Relaxed structures from a DFT study of RhCp(CO)2 adsorbed on Rh(111) precovered with 10.2 O per nm²

They can include metastable forms and reference structures, such as a clean host or a free molecule. Learned potentials proposed many of the starting structures, and made any amorphous part.

A slab (C7H5O18Rh101), relaxed in rev-vdW-DF2 with the first 50 atoms held:
131
Lattice="13.4753 0 0 -6.7377 11.67 0 0 0 25" pbc="T T F"
Rh 0 1.556 6
Rh 2.695 1.556 6
Rh 5.39 1.556 6
Rh 8.085 1.556 6
Rh 10.78 1.556 6
Rh -1.347 3.89 6
Rh 1.348 3.89 6
Rh 4.043 3.89 6
Rh 6.738 3.89 6
Rh 9.433 3.89 6
Rh -2.695 6.224 6
Rh 0 6.224 6
Rh 2.695 6.224 6
Rh 5.39 6.224 6
Rh 8.085 6.224 6
Rh -4.043 8.558 6
Rh -1.347 8.558 6
Rh 1.348 8.558 6
Rh 4.043 8.558 6
Rh 6.738 8.558 6
Rh -5.39 10.892 6
Rh -2.695 10.892 6
Rh 0 10.892 6
Rh 2.695 10.892 6
Rh 5.39 10.892 6
Rh 1.348 0.778 8.2
Rh 4.043 0.778 8.2
Rh 6.738 0.778 8.2
Rh 9.433 0.778 8.2
Rh 12.128 0.778 8.2
Rh 0 3.112 8.2
Rh 2.695 3.112 8.2
Rh 5.39 3.112 8.2
Rh 8.085 3.112 8.2
Rh 10.78 3.112 8.2
Rh -1.347 5.446 8.2
Rh 1.348 5.446 8.2
Rh 4.043 5.446 8.2
Rh 6.738 5.446 8.2
Rh 9.433 5.446 8.2
Rh -2.695 7.78 8.2
Rh 0 7.78 8.2
Rh 2.695 7.78 8.2
Rh 5.39 7.78 8.2
Rh 8.085 7.78 8.2
Rh -4.043 10.114 8.2
Rh -1.347 10.114 8.2
Rh 1.348 10.114 8.2
Rh 4.043 10.114 8.2
Rh 6.738 10.114 8.2
Rh 5.379 4.651 10.348
Rh 2.698 0.012 10.368
Rh 5.391 0.001 10.378
Rh 8.084 0 10.35
Rh 10.778 0.004 10.364
Rh -1.336 2.344 10.366
Rh 1.332 2.342 10.372
Rh 4.049 2.325 10.406
Rh 6.737 2.335 10.354
Rh 9.44 2.34 10.358
Rh -2.695 4.677 10.351
Rh -0.005 4.662 10.397
Rh 2.69 4.675 10.352
Rh 8.086 4.667 10.364
Rh -1.349 6.994 10.376
Rh 1.343 6.991 10.375
Rh 4.049 7.009 10.398
Rh 6.728 7.001 10.389
Rh 9.426 7.007 10.396
Rh -5.383 9.338 10.377
Rh -2.682 9.334 10.371
Rh -0.005 9.347 10.405
Rh 2.673 9.334 10.352
Rh 5.383 9.325 10.386
Rh 6.736 11.655 10.37
Rh 8.05 1.533 12.472
Rh -2.649 10.935 12.531
Rh 2.723 1.55 12.588
Rh 10.695 1.541 12.57
Rh -0.018 1.608 12.643
Rh -1.34 3.831 12.647
Rh 1.316 3.848 12.646
Rh 6.721 3.793 12.557
Rh 9.382 3.811 12.602
Rh 4.073 3.859 12.633
Rh 5.39 6.224 12.632
Rh 6.66 8.526 12.627
Rh -1.336 8.603 12.602
Rh 1.345 8.618 12.614
Rh 4.043 8.579 12.641
Rh 2.608 10.937 12.556
Rh 5.381 1.554 12.749
Rh 8.051 6.174 12.703
Rh -0.01 10.894 12.748
Rh 5.338 10.92 12.709
Rh -2.711 6.189 12.793
Rh -0.001 6.233 12.763
Rh 2.701 6.21 12.78
Rh -4.051 8.589 12.766
Rh -5.398 10.911 12.762
O 12.054 0.856 13.845
O 10.71 3.042 13.843
O 2.718 3.078 13.831
O 6.685 5.271 13.838
O 3.866 10.182 13.85
O 1.36 0.874 13.865
O -1.331 5.343 13.899
O 9.354 5.316 13.877
O 1.331 5.362 13.9
O 4.126 5.411 13.881
O -2.633 7.848 13.884
O 7.981 7.766 13.866
O 0.012 7.891 13.852
O 2.703 7.868 13.869
O 6.665 10.05 13.867
O -3.885 10.235 13.87
C 5.063 1.449 14.688
C -0.301 10.693 14.688
Rh 7.081 0.983 14.83
H 10.073 1.107 15.449
O 4.263 1.544 15.538
H 8.744 3.476 15.457
O -0.649 9.96 15.533
C 9.1 1.298 15.895
C 8.402 2.543 15.898
C 8.3 0.346 16.608
C 7.172 2.354 16.61
H 6.41 3.114 16.767
H 1.815 10.969 16.761
C 7.117 1.002 17.073
H 6.305 0.545 17.632

A slab (C7H5O18Rh101), relaxed in rev-vdW-DF2 with the first 50 atoms held:
131
Lattice="13.4753 0 0 -6.7377 11.67 0 0 0 25" pbc="T T F"
Rh 0 1.556 6
Rh 2.695 1.556 6
Rh 5.39 1.556 6
Rh 8.085 1.556 6
Rh 10.78 1.556 6
Rh -1.347 3.89 6
Rh 1.348 3.89 6
Rh 4.043 3.89 6
Rh 6.738 3.89 6
Rh 9.433 3.89 6
Rh -2.695 6.224 6
Rh 0 6.224 6
Rh 2.695 6.224 6
Rh 5.39 6.224 6
Rh 8.085 6.224 6
Rh -4.043 8.558 6
Rh -1.347 8.558 6
Rh 1.348 8.558 6
Rh 4.043 8.558 6
Rh 6.738 8.558 6
Rh -5.39 10.892 6
Rh -2.695 10.892 6
Rh 0 10.892 6
Rh 2.695 10.892 6
Rh 5.39 10.892 6
Rh 1.348 0.778 8.2
Rh 4.043 0.778 8.2
Rh 6.738 0.778 8.2
Rh 9.433 0.778 8.2
Rh 12.128 0.778 8.2
Rh 0 3.112 8.2
Rh 2.695 3.112 8.2
Rh 5.39 3.112 8.2
Rh 8.085 3.112 8.2
Rh 10.78 3.112 8.2
Rh -1.347 5.446 8.2
Rh 1.348 5.446 8.2
Rh 4.043 5.446 8.2
Rh 6.738 5.446 8.2
Rh 9.433 5.446 8.2
Rh -2.695 7.78 8.2
Rh 0 7.78 8.2
Rh 2.695 7.78 8.2
Rh 5.39 7.78 8.2
Rh 8.085 7.78 8.2
Rh -4.043 10.114 8.2
Rh -1.347 10.114 8.2
Rh 1.348 10.114 8.2
Rh 4.043 10.114 8.2
Rh 6.738 10.114 8.2
Rh 2.699 0.007 10.372
Rh 5.392 0.002 10.374
Rh 8.087 0.001 10.352
Rh 10.777 0.001 10.374
Rh -1.337 2.338 10.361
Rh 1.333 2.335 10.364
Rh 4.051 2.328 10.403
Rh 6.739 2.335 10.351
Rh 9.444 2.342 10.36
Rh -2.687 4.677 10.361
Rh -0.004 4.667 10.36
Rh 2.683 4.674 10.366
Rh 5.383 4.663 10.376
Rh 8.083 4.667 10.372
Rh -1.354 6.991 10.363
Rh 1.346 6.989 10.365
Rh 4.055 7.011 10.375
Rh 6.735 7.002 10.396
Rh 9.415 7.011 10.373
Rh -2.689 9.337 10.372
Rh -0.002 9.348 10.405
Rh 2.687 9.332 10.377
Rh 5.389 9.335 10.397
Rh 8.082 9.335 10.397
Rh 6.736 11.65 10.373
Rh 8.054 1.538 12.473
Rh 6.734 3.781 12.543
Rh -2.629 10.932 12.529
Rh 2.601 10.945 12.544
Rh -0.016 1.592 12.61
Rh 2.713 1.583 12.599
Rh 10.708 1.573 12.595
Rh 4.028 3.839 12.613
Rh 9.411 3.821 12.591
Rh -2.675 6.196 12.61
Rh 2.652 6.199 12.613
Rh -1.314 8.563 12.597
Rh 1.295 8.574 12.614
Rh 5.379 1.556 12.743
Rh -1.327 3.905 12.665
Rh 1.287 3.913 12.667
Rh -0.012 6.163 12.665
Rh 6.727 8.554 12.733
Rh -0.004 10.887 12.746
Rh 5.367 6.153 12.765
Rh 8.081 6.154 12.756
Rh -3.994 8.578 12.765
Rh 3.97 8.574 12.764
Rh -5.351 10.93 12.765
Rh 5.328 10.928 12.755
O 2.665 3.12 13.847
O -0.011 7.753 13.847
O 1.363 0.889 13.856
O 12.065 0.888 13.851
O 10.751 3.099 13.855
O 6.728 5.193 13.884
O 9.494 5.34 13.85
O 3.952 5.357 13.864
O -2.593 7.744 13.855
O 2.572 7.748 13.863
O 5.36 7.764 13.89
O 8.093 7.759 13.888
O 6.722 10.136 13.888
O -3.846 10.231 13.879
O 3.821 10.233 13.884
O -0.022 4.656 13.974
C 5.049 1.425 14.679
C -0.273 10.67 14.682
Rh 7.067 0.982 14.828
H 8.725 3.485 15.427
H 10.057 1.119 15.464
O 4.238 1.511 15.521
O -0.593 9.925 15.529
C 9.081 1.315 15.9
C 8.38 2.559 15.88
C 8.277 0.372 16.622
C 7.146 2.378 16.587
H 6.382 3.141 16.726
H 1.793 10.998 16.793
C 7.09 1.032 17.07
H 6.276 0.583 17.632

A slab (C7H5O18Rh101), relaxed in rev-vdW-DF2 with the first 50 atoms held:
131
Lattice="13.4753 0 0 -6.7377 11.67 0 0 0 25" pbc="T T F"
Rh 0 1.556 6
Rh 2.695 1.556 6
Rh 5.39 1.556 6
Rh 8.085 1.556 6
Rh 10.78 1.556 6
Rh -1.347 3.89 6
Rh 1.348 3.89 6
Rh 4.043 3.89 6
Rh 6.738 3.89 6
Rh 9.433 3.89 6
Rh -2.695 6.224 6
Rh 0 6.224 6
Rh 2.695 6.224 6
Rh 5.39 6.224 6
Rh 8.085 6.224 6
Rh -4.043 8.558 6
Rh -1.347 8.558 6
Rh 1.348 8.558 6
Rh 4.043 8.558 6
Rh 6.738 8.558 6
Rh -5.39 10.892 6
Rh -2.695 10.892 6
Rh 0 10.892 6
Rh 2.695 10.892 6
Rh 5.39 10.892 6
Rh 1.348 0.778 8.2
Rh 4.043 0.778 8.2
Rh 6.738 0.778 8.2
Rh 9.433 0.778 8.2
Rh 12.128 0.778 8.2
Rh 0 3.112 8.2
Rh 2.695 3.112 8.2
Rh 5.39 3.112 8.2
Rh 8.085 3.112 8.2
Rh 10.78 3.112 8.2
Rh -1.347 5.446 8.2
Rh 1.348 5.446 8.2
Rh 4.043 5.446 8.2
Rh 6.738 5.446 8.2
Rh 9.433 5.446 8.2
Rh -2.695 7.78 8.2
Rh 0 7.78 8.2
Rh 2.695 7.78 8.2
Rh 5.39 7.78 8.2
Rh 8.085 7.78 8.2
Rh -4.043 10.114 8.2
Rh -1.347 10.114 8.2
Rh 1.348 10.114 8.2
Rh 4.043 10.114 8.2
Rh 6.738 10.114 8.2
Rh 6.742 2.337 10.318
Rh 9.439 2.329 10.339
Rh 5.383 4.668 10.349
Rh 0.004 9.328 10.348
Rh 5.389 0.005 10.352
Rh 1.353 2.335 10.368
Rh 4.044 2.339 10.366
Rh 12.117 2.324 10.355
Rh -2.684 4.674 10.354
Rh 0.006 4.661 10.375
Rh 2.695 4.666 10.417
Rh 8.094 4.688 10.395
Rh -4.043 7.006 10.354
Rh -1.35 6.996 10.38
Rh 1.353 6.995 10.372
Rh 4.043 6.998 10.374
Rh 6.739 7.016 10.377
Rh -2.7 9.329 10.433
Rh 5.394 9.331 10.366
Rh 8.079 9.332 10.371
Rh 2.696 9.351 10.362
Rh -6.734 11.663 10.363
Rh -4.05 11.663 10.379
Rh 1.343 11.655 10.367
Rh 4.049 11.663 10.395
Rh 8.123 1.553 12.479
Rh 6.808 3.831 12.514
Rh 9.394 3.836 12.545
Rh 2.711 1.544 12.575
Rh -0.049 1.556 12.556
Rh 5.484 1.559 12.575
Rh -1.391 3.847 12.585
Rh 8.07 6.134 12.646
Rh -0.016 6.218 12.587
Rh 5.409 6.199 12.56
Rh 1.362 8.62 12.582
Rh 4.01 8.605 12.574
Rh 0.038 10.909 12.594
Rh 5.349 10.894 12.604
Rh -3.987 8.568 12.682
Rh -1.346 8.572 12.694
Rh -2.648 10.889 12.664
Rh 10.747 1.546 12.768
Rh 1.347 3.871 12.808
Rh 4.103 3.869 12.819
Rh -2.682 6.149 12.76
Rh 2.696 6.248 12.795
Rh -5.393 10.923 12.778
Rh 2.671 10.949 12.801
Rh 6.694 8.52 12.884
O 13.375 0.08 13.849
O 2.781 0.054 13.877
O 5.47 0.05 13.856
O 2.722 2.972 13.923
O -0.102 3.056 13.861
O 5.598 3.075 13.883
O 10.682 4.472 13.879
O 1.243 5.506 13.919
O 4.151 5.51 13.91
O 6.705 6.805 13.908
O -1.288 7.006 13.888
O 9.394 6.971 13.857
O 2.679 7.898 13.87
O -5.294 9.328 13.922
O 0.067 9.377 13.867
O 5.231 9.391 13.901
C 11.059 1.508 14.705
C 2.75 10.752 14.748
Rh 9.044 1.113 14.865
H 7.531 3.698 15.422
H 6.106 1.398 15.593
O 11.859 1.631 15.55
O 2.934 9.985 15.613
C 7.85 2.78 15.909
C 7.096 1.573 16.003
C 9.098 2.571 16.579
C 7.879 0.623 16.733
H 9.903 3.298 16.654
H 0.851 11.267 16.949
C 9.11 1.242 17.111
H 9.926 0.777 17.658

A slab (C7H5O18Rh101), relaxed in rev-vdW-DF2 with the first 50 atoms held:
131
Lattice="13.4753 0 0 -6.7377 11.67 0 0 0 25" pbc="T T F"
Rh 0 1.556 6
Rh 2.695 1.556 6
Rh 5.39 1.556 6
Rh 8.085 1.556 6
Rh 10.78 1.556 6
Rh -1.347 3.89 6
Rh 1.348 3.89 6
Rh 4.043 3.89 6
Rh 6.738 3.89 6
Rh 9.433 3.89 6
Rh -2.695 6.224 6
Rh 0 6.224 6
Rh 2.695 6.224 6
Rh 5.39 6.224 6
Rh 8.085 6.224 6
Rh -4.043 8.558 6
Rh -1.347 8.558 6
Rh 1.348 8.558 6
Rh 4.043 8.558 6
Rh 6.738 8.558 6
Rh -5.39 10.892 6
Rh -2.695 10.892 6
Rh 0 10.892 6
Rh 2.695 10.892 6
Rh 5.39 10.892 6
Rh 1.348 0.778 8.2
Rh 4.043 0.778 8.2
Rh 6.738 0.778 8.2
Rh 9.433 0.778 8.2
Rh 12.128 0.778 8.2
Rh 0 3.112 8.2
Rh 2.695 3.112 8.2
Rh 5.39 3.112 8.2
Rh 8.085 3.112 8.2
Rh 10.78 3.112 8.2
Rh -1.347 5.446 8.2
Rh 1.348 5.446 8.2
Rh 4.043 5.446 8.2
Rh 6.738 5.446 8.2
Rh 9.433 5.446 8.2
Rh -2.695 7.78 8.2
Rh 0 7.78 8.2
Rh 2.695 7.78 8.2
Rh 5.39 7.78 8.2
Rh 8.085 7.78 8.2
Rh -4.043 10.114 8.2
Rh -1.347 10.114 8.2
Rh 1.348 10.114 8.2
Rh 4.043 10.114 8.2
Rh 6.738 10.114 8.2
Rh 8.089 0.014 10.338
Rh 2.683 4.665 10.346
Rh 4.052 6.991 10.338
Rh -0.005 0.009 10.354
Rh 1.343 2.331 10.399
Rh 4.036 2.325 10.389
Rh 6.734 2.341 10.389
Rh 9.432 2.337 10.357
Rh 12.125 2.336 10.399
Rh -2.691 4.658 10.364
Rh 0.01 4.685 10.365
Rh 5.374 4.663 10.35
Rh 8.091 4.67 10.369
Rh -4.04 7.007 10.405
Rh -1.359 7.016 10.369
Rh 1.356 7.001 10.409
Rh 6.745 7.005 10.388
Rh -5.38 9.343 10.366
Rh -2.693 9.337 10.383
Rh -0.009 9.346 10.375
Rh 2.698 9.321 10.357
Rh 5.395 9.335 10.386
Rh -4.046 11.657 10.366
Rh -1.344 11.661 10.38
Rh 4.046 11.668 10.382
Rh 6.649 3.904 12.546
Rh 4.045 8.527 12.528
Rh 2.719 10.857 12.538
Rh 2.716 1.543 12.61
Rh 10.688 1.55 12.62
Rh 8.082 1.634 12.642
Rh 9.44 3.83 12.637
Rh -1.333 3.896 12.622
Rh 1.382 3.927 12.633
Rh 4.011 3.878 12.553
Rh -2.706 6.221 12.606
Rh 0.024 6.288 12.617
Rh 1.38 8.583 12.615
Rh 6.741 8.55 12.601
Rh 5.398 1.615 12.656
Rh 2.693 6.226 12.697
Rh 5.353 6.237 12.657
Rh -3.99 8.586 12.668
Rh -1.37 8.615 12.666
Rh -5.42 10.87 12.66
Rh -2.681 10.884 12.677
Rh 0.057 10.934 12.667
Rh 5.296 10.854 12.65
Rh -0.045 1.546 12.813
Rh 8.056 6.172 12.787
O -1.322 5.487 13.831
O 11.954 0.733 13.892
O 1.413 0.758 13.868
O 4.06 0.817 13.876
O 6.76 0.854 13.879
O 0.019 3.202 13.884
O 2.765 4.608 13.909
O 6.612 5.32 13.902
O 9.489 5.37 13.874
O 4.032 7.141 13.911
O 0.014 7.819 13.935
O 8.097 7.838 13.864
O 1.481 10.138 13.876
O 6.645 10.064 13.852
O 9.425 2.318 13.955
O -2.667 9.349 13.976
H 2.535 6.962 15.512
H 0.699 4.971 15.73
C -2.167 7.411 16.095
O -3.287 7.186 16.169
C -0.602 9.626 16.241
C 1.817 6.828 16.318
Rh -0.311 7.752 16.301
O -0.791 10.752 16.332
C 0.852 5.79 16.431
C 1.632 7.716 17.424
H 2.21 8.618 17.608
C 0.118 6 17.651
H -0.682 5.363 18.021
C 0.613 7.175 18.284
H 0.274 7.595 19.225

A slab (C7H5O18Rh101), relaxed in rev-vdW-DF2 with the first 50 atoms held:
131
Lattice="13.4753 0 0 -6.7377 11.67 0 0 0 25" pbc="T T F"
Rh 0 1.556 6
Rh 2.695 1.556 6
Rh 5.39 1.556 6
Rh 8.085 1.556 6
Rh 10.78 1.556 6
Rh -1.347 3.89 6
Rh 1.348 3.89 6
Rh 4.043 3.89 6
Rh 6.738 3.89 6
Rh 9.433 3.89 6
Rh -2.695 6.224 6
Rh 0 6.224 6
Rh 2.695 6.224 6
Rh 5.39 6.224 6
Rh 8.085 6.224 6
Rh -4.043 8.558 6
Rh -1.347 8.558 6
Rh 1.348 8.558 6
Rh 4.043 8.558 6
Rh 6.738 8.558 6
Rh -5.39 10.892 6
Rh -2.695 10.892 6
Rh 0 10.892 6
Rh 2.695 10.892 6
Rh 5.39 10.892 6
Rh 1.348 0.778 8.2
Rh 4.043 0.778 8.2
Rh 6.738 0.778 8.2
Rh 9.433 0.778 8.2
Rh 12.128 0.778 8.2
Rh 0 3.112 8.2
Rh 2.695 3.112 8.2
Rh 5.39 3.112 8.2
Rh 8.085 3.112 8.2
Rh 10.78 3.112 8.2
Rh -1.347 5.446 8.2
Rh 1.348 5.446 8.2
Rh 4.043 5.446 8.2
Rh 6.738 5.446 8.2
Rh 9.433 5.446 8.2
Rh -2.695 7.78 8.2
Rh 0 7.78 8.2
Rh 2.695 7.78 8.2
Rh 5.39 7.78 8.2
Rh 8.085 7.78 8.2
Rh -4.043 10.114 8.2
Rh -1.347 10.114 8.2
Rh 1.348 10.114 8.2
Rh 4.043 10.114 8.2
Rh 6.738 10.114 8.2
Rh 1.345 2.329 10.342
Rh 5.403 4.665 10.341
Rh 10.764 4.668 10.341
Rh -5.39 9.336 10.336
Rh 5.403 0.005 10.374
Rh 10.771 0 10.376
Rh -1.344 2.332 10.386
Rh 4.04 2.34 10.359
Rh 6.742 2.324 10.405
Rh 9.435 2.319 10.363
Rh -0.003 4.666 10.382
Rh 2.697 4.668 10.383
Rh 8.094 4.655 10.374
Rh -4.045 7.015 10.381
Rh -1.349 7.015 10.373
Rh 1.351 6.998 10.389
Rh 4.049 7.004 10.392
Rh 6.732 7.019 10.366
Rh -2.694 9.331 10.388
Rh 0.009 9.335 10.358
Rh 2.69 9.338 10.375
Rh 5.389 9.332 10.394
Rh -4.037 11.661 10.366
Rh 1.341 11.667 10.414
Rh 6.734 11.655 10.368
Rh -2.776 6.228 12.547
Rh 8.125 6.244 12.524
Rh -5.377 10.818 12.494
Rh 0.077 1.538 12.599
Rh 2.651 1.532 12.606
Rh 5.378 1.527 12.636
Rh 1.341 3.794 12.597
Rh -1.344 3.906 12.604
Rh 4.049 3.862 12.61
Rh 5.452 6.269 12.616
Rh 4.106 8.542 12.611
Rh -1.417 8.58 12.635
Rh -2.76 10.869 12.59
Rh 5.473 10.881 12.611
Rh 8.042 1.538 12.669
Rh 9.441 3.907 12.659
Rh -0.043 6.21 12.709
Rh 2.694 6.183 12.725
Rh -4.057 8.509 12.723
Rh 6.751 8.563 12.736
Rh -0.055 10.944 12.67
Rh 10.839 1.546 12.804
Rh 6.742 3.924 12.775
Rh 1.321 8.558 12.784
Rh 2.734 10.871 12.768
O 3.965 0.757 13.847
O 1.323 5.307 13.849
O 4.114 5.42 13.825
O -1.498 5.474 13.827
O 12.31 0.731 13.893
O 9.385 0.792 13.898
O 1.368 2.317 13.935
O 5.338 3.048 13.875
O 8.117 3.104 13.879
O 10.831 3.189 13.878
O 6.863 5.594 13.873
O -0.126 7.776 13.879
O 2.791 7.777 13.863
O -1.458 10.126 13.871
O 4.193 10.058 13.87
O 1.28 10.179 13.891
C -4.003 8.046 14.633
C 6.512 8.343 14.669
Rh -5.325 9.608 14.869
H 0.958 0.9 15.394
O -3.509 7.309 15.403
O 5.821 7.853 15.477
H -3.302 11.595 15.844
C -5.544 11.639 15.902
C -4.235 11.132 16.157
C 6.991 10.701 16.427
H 5.908 10.782 16.358
C -4.371 9.91 16.905
C 7.726 9.645 17.083
H -3.551 9.277 17.234
H 7.293 8.778 17.576

A slab (C7H5O18Rh101), relaxed in rev-vdW-DF2 with the first 50 atoms held:
131
Lattice="13.4753 0 0 -6.7377 11.67 0 0 0 25" pbc="T T F"
Rh 0 1.556 6
Rh 2.695 1.556 6
Rh 5.39 1.556 6
Rh 8.085 1.556 6
Rh 10.78 1.556 6
Rh -1.347 3.89 6
Rh 1.348 3.89 6
Rh 4.043 3.89 6
Rh 6.738 3.89 6
Rh 9.433 3.89 6
Rh -2.695 6.224 6
Rh 0 6.224 6
Rh 2.695 6.224 6
Rh 5.39 6.224 6
Rh 8.085 6.224 6
Rh -4.043 8.558 6
Rh -1.347 8.558 6
Rh 1.348 8.558 6
Rh 4.043 8.558 6
Rh 6.738 8.558 6
Rh -5.39 10.892 6
Rh -2.695 10.892 6
Rh 0 10.892 6
Rh 2.695 10.892 6
Rh 5.39 10.892 6
Rh 1.348 0.778 8.2
Rh 4.043 0.778 8.2
Rh 6.738 0.778 8.2
Rh 9.433 0.778 8.2
Rh 12.128 0.778 8.2
Rh 0 3.112 8.2
Rh 2.695 3.112 8.2
Rh 5.39 3.112 8.2
Rh 8.085 3.112 8.2
Rh 10.78 3.112 8.2
Rh -1.347 5.446 8.2
Rh 1.348 5.446 8.2
Rh 4.043 5.446 8.2
Rh 6.738 5.446 8.2
Rh 9.433 5.446 8.2
Rh -2.695 7.78 8.2
Rh 0 7.78 8.2
Rh 2.695 7.78 8.2
Rh 5.39 7.78 8.2
Rh 8.085 7.78 8.2
Rh -4.043 10.114 8.2
Rh -1.347 10.114 8.2
Rh 1.348 10.114 8.2
Rh 4.043 10.114 8.2
Rh 6.738 10.114 8.2
Rh 12.122 2.326 10.343
Rh -1.352 7.003 10.35
Rh -5.389 9.343 10.348
Rh 2.699 9.342 10.348
Rh 5.402 0.002 10.368
Rh 8.083 0 10.414
Rh 10.769 0.004 10.379
Rh 1.347 2.325 10.387
Rh 4.053 2.338 10.36
Rh 6.739 2.331 10.366
Rh 9.426 2.33 10.406
Rh -2.682 4.668 10.36
Rh -0.001 4.665 10.384
Rh 2.683 4.674 10.357
Rh 5.39 4.66 10.363
Rh 8.088 4.657 10.368
Rh -4.049 7.015 10.391
Rh 1.349 7.004 10.385
Rh 4.052 7.009 10.39
Rh 6.739 7.018 10.406
Rh -2.699 9.333 10.381
Rh 0.004 9.324 10.362
Rh 5.392 9.334 10.387
Rh -4.038 11.667 10.376
Rh 6.733 11.662 10.374
Rh -5.384 10.876 12.5
Rh 0.047 1.496 12.608
Rh 2.699 1.495 12.607
Rh 8.003 1.595 12.637
Rh -1.349 3.893 12.624
Rh 4.065 3.865 12.606
Rh 9.424 3.926 12.616
Rh 5.435 6.22 12.611
Rh 8.096 6.245 12.61
Rh -2.681 6.266 12.62
Rh -0.075 6.262 12.6
Rh -1.39 8.517 12.631
Rh 4.102 8.548 12.623
Rh 1.334 8.552 12.627
Rh -2.724 10.853 12.607
Rh -0.053 10.871 12.629
Rh 5.435 10.853 12.602
Rh 5.412 1.555 12.668
Rh 1.343 3.886 12.715
Rh 6.743 3.851 12.673
Rh 2.694 6.223 12.72
Rh 6.753 8.547 12.746
Rh 10.782 1.553 12.818
Rh -4.097 8.582 12.757
Rh 2.688 10.883 12.835
O -0.021 3.05 13.836
O 2.741 3.032 13.837
O 4.118 5.419 13.836
O 9.447 5.503 13.848
O 2.719 7.82 13.838
O 4.03 0.737 13.864
O 12.245 0.693 13.877
O 9.304 0.852 13.911
O 10.751 3.214 13.872
O 6.766 5.448 13.859
O 1.246 5.497 13.851
O -1.341 6.992 13.929
O -1.425 10.058 13.869
O 1.229 10.08 13.882
O 4.175 10.057 13.892
O 6.701 2.338 13.973
C -3.97 8.313 14.704
C 6.541 8.318 14.686
Rh -5.449 9.754 14.865
H 1.15 1.107 15.223
O -3.41 7.716 15.539
O 5.904 7.753 15.49
C 1.213 0.181 15.786
H -3.313 11.515 15.958
H 5.796 11.282 16.064
C 6.847 11.069 16.25
C -4.325 11.192 16.195
C 7.372 9.978 17.035
C -4.696 10.055 17
H -4.004 9.347 17.449
H 6.781 9.205 17.519
